Relaxed crystal structures

Y2Se3 (Fddd), relaxed in r2SCAN:
{"group": "Fddd", "origin": 2, "cell": {"a": 8.235, "b": 11.529, "c": 24.519}, "sites": [["Y", "16g", 0.125, 0.125, 0.0408], ["Y", "16g", 0.125, 0.125, 0.3782], ["Se", "16e", 0.3657, 0.125, 0.125], ["Se", "32h", 0.1162, 0.3716, 0.2058]]}

Nd2Se3 (Pnma), relaxed in r2SCAN:
{"group": "Pnma", "cell": {"a": 11.499, "b": 4.177, "c": 11.217}, "sites": [["Nd", "4c", 0.9888, 0.25, 0.3133], ["Nd", "4c", 0.3068, 0.25, 0.5032], ["Se", "4c", 0.0454, 0.25, 0.8742], ["Se", "4c", 0.88, 0.25, 0.5558], ["Se", "4c", 0.228, 0.25, 0.1986]]}

Nd2Se3 (Fddd), relaxed in r2SCAN:
{"group": "Fddd", "origin": 2, "cell": {"a": 8.587, "b": 11.952, "c": 25.444}, "sites": [["Nd", "16g", 0.125, 0.125, 0.0402], ["Nd", "16g", 0.125, 0.125, 0.3793], ["Se", "16e", 0.3612, 0.125, 0.125], ["Se", "32h", 0.1128, 0.3708, 0.2049]]}

Y2S3 (Fddd), relaxed in r2SCANh:
{"group": "Fddd", "origin": 2, "cell": {"a": 7.955, "b": 11.098, "c": 23.586}, "sites": [["Y", "16g", 0.125, 0.125, 0.0402], ["Y", "16g", 0.125, 0.125, 0.3797], ["S", "16e", 0.3588, 0.125, 0.125], ["S", "32h", 0.1115, 0.3687, 0.2044]]}

Y2Se3 (C2/m), relaxed in r2SCAN:
{"group": "C2/m", "cell": {"a": 7.106, "b": 12.29, "c": 7.037, "beta": 109.51}, "sites": [["Y", "2b", 0, 0.5, 0], ["Y", "2c", 0, 0, 0.5], ["Y", "4h", 0, 0.6684, 0.5], ["Se", "4i", 0.2609, 0, 0.2553], ["Se", "8j", 0.2489, 0.3373, 0.257]]}

Ac2Se3 (Pnma), relaxed in r2SCAN:
{"group": "Pnma", "cell": {"a": 8.195, "b": 4.47, "c": 17.089}, "sites": [["Ac", "4c", 0.1445, 0.25, 0.2041], ["Ac", "4c", 0.766, 0.25, 0.5439], ["Se", "4c", 0.0084, 0.25, 0.3899], ["Se", "4c", 0.1464, 0.25, 0.7805], ["Se", "4c", 0.3723, 0.25, 0.5666]]}

Lu2Se3 (R-3c), relaxed in r2SCANh:
{"group": "R-3c", "cell": {"a": 7.012, "c": 19.08}, "sites": [["Lu", "12c", 0, 0, 0.3468], ["Se", "18e", 0.3077, 0, 0.25]]}

Tb2Se3 (Fddd), relaxed in r2SCAN:
{"group": "Fddd", "origin": 2, "cell": {"a": 8.263, "b": 11.556, "c": 24.583}, "sites": [["Tb", "16g", 0.125, 0.125, 0.0407], ["Tb", "16g", 0.125, 0.125, 0.3783], ["Se", "16e", 0.3653, 0.125, 0.125], ["Se", "32h", 0.1159, 0.3717, 0.2057]]}

Lu2S3 (Fddd), relaxed in r2SCAN:
{"group": "Fddd", "origin": 2, "cell": {"a": 7.733, "b": 10.818, "c": 22.983}, "sites": [["Lu", "16g", 0.125, 0.125, 0.0405], ["Lu", "16g", 0.125, 0.125, 0.3789], ["S", "16e", 0.3625, 0.125, 0.125], ["S", "32h", 0.1142, 0.3699, 0.2052]]}
